Relaxed surfaces of Fe (Fm-3m)

Miller indices refer to the conventional cell with roughly a = 3.7 Å. A slab's termination, or an adsorbate's site, needn't be the most stable one. Unless it was free, the lattice is the bulk crystal's, which may come from another functional.

A (111) slab with CH3 added as an adsorbate (CFe35H3, net moment 100.3 μB), relaxed in r2SCAN with the first 21 atoms held:
39
Lattice="-1.29 6.7033 0 -6.4502 2.2344 0 0 0 22.5665" pbc="T T F"
Fe 0 0 5.841
Fe -3.87 2.234 5.841
Fe -1.29 2.234 5.841
Fe -5.16 4.469 5.841
Fe -2.58 4.469 5.841
Fe -6.45 6.703 5.841
Fe -3.87 6.703 5.841
Fe -2.58 1.49 7.93
Fe -6.45 3.724 7.93
Fe -3.87 3.724 7.93
Fe -1.29 3.724 7.93
Fe -5.16 5.958 7.93
Fe -2.58 5.958 7.93
Fe -6.45 8.193 7.93
Fe -1.29 0.745 10.033
Fe -5.16 2.979 10.033
Fe -2.58 2.979 10.033
Fe -6.45 5.214 10.033
Fe -3.87 5.214 10.033
Fe -1.29 5.214 10.033
Fe -5.16 7.448 10.033
Fe -3.851 2.153 12.079
Fe -6.389 2.292 12.079
Fe -6.53 6.728 12.079
Fe -2.692 4.35 12.201
Fe -5.207 4.625 12.201
Fe -3.711 6.666 12.201
Fe -1.29 2.234 12.293
Fe -5.06 3.012 14.07
Fe -1.368 5.284 14.07
Fe -5.182 7.345 14.07
Fe -3.87 5.214 14.313
Fe -1.306 0.771 14.42
Fe -2.549 2.98 14.42
Fe -6.465 5.187 14.42
C -1.29 2.234 16.097
H -1.294 1.223 16.542
H -2.164 2.744 16.542
H -6.862 4.971 16.542

A (111) slab (Fe35, net moment 100.4 μB), relaxed in r2SCAN with the first 21 atoms held:
35
Lattice="-1.29 6.7033 0 -6.4502 2.2344 0 0 0 22.5665" pbc="T T F"
Fe 0 0 5.841
Fe -3.87 2.234 5.841
Fe -1.29 2.234 5.841
Fe -5.16 4.469 5.841
Fe -2.58 4.469 5.841
Fe -6.45 6.703 5.841
Fe -3.87 6.703 5.841
Fe -2.58 1.49 7.93
Fe -6.45 3.724 7.93
Fe -3.87 3.724 7.93
Fe -1.29 3.724 7.93
Fe -5.16 5.958 7.93
Fe -2.58 5.958 7.93
Fe -6.45 8.193 7.93
Fe -1.29 0.745 10.033
Fe -5.16 2.979 10.033
Fe -2.58 2.979 10.033
Fe -6.45 5.214 10.033
Fe -3.87 5.214 10.033
Fe -1.29 5.214 10.033
Fe -5.16 7.448 10.033
Fe -3.867 2.159 12.093
Fe -6.387 2.275 12.093
Fe -6.517 6.738 12.093
Fe -2.675 4.367 12.174
Fe -5.201 4.602 12.174
Fe -3.735 6.672 12.174
Fe -1.29 2.234 12.312
Fe -5.112 3.026 14.096
Fe -1.354 5.232 14.096
Fe -5.144 7.383 14.096
Fe -3.87 5.214 14.289
Fe -1.282 0.765 14.395
Fe -2.566 2.962 14.395
Fe -6.472 5.21 14.395
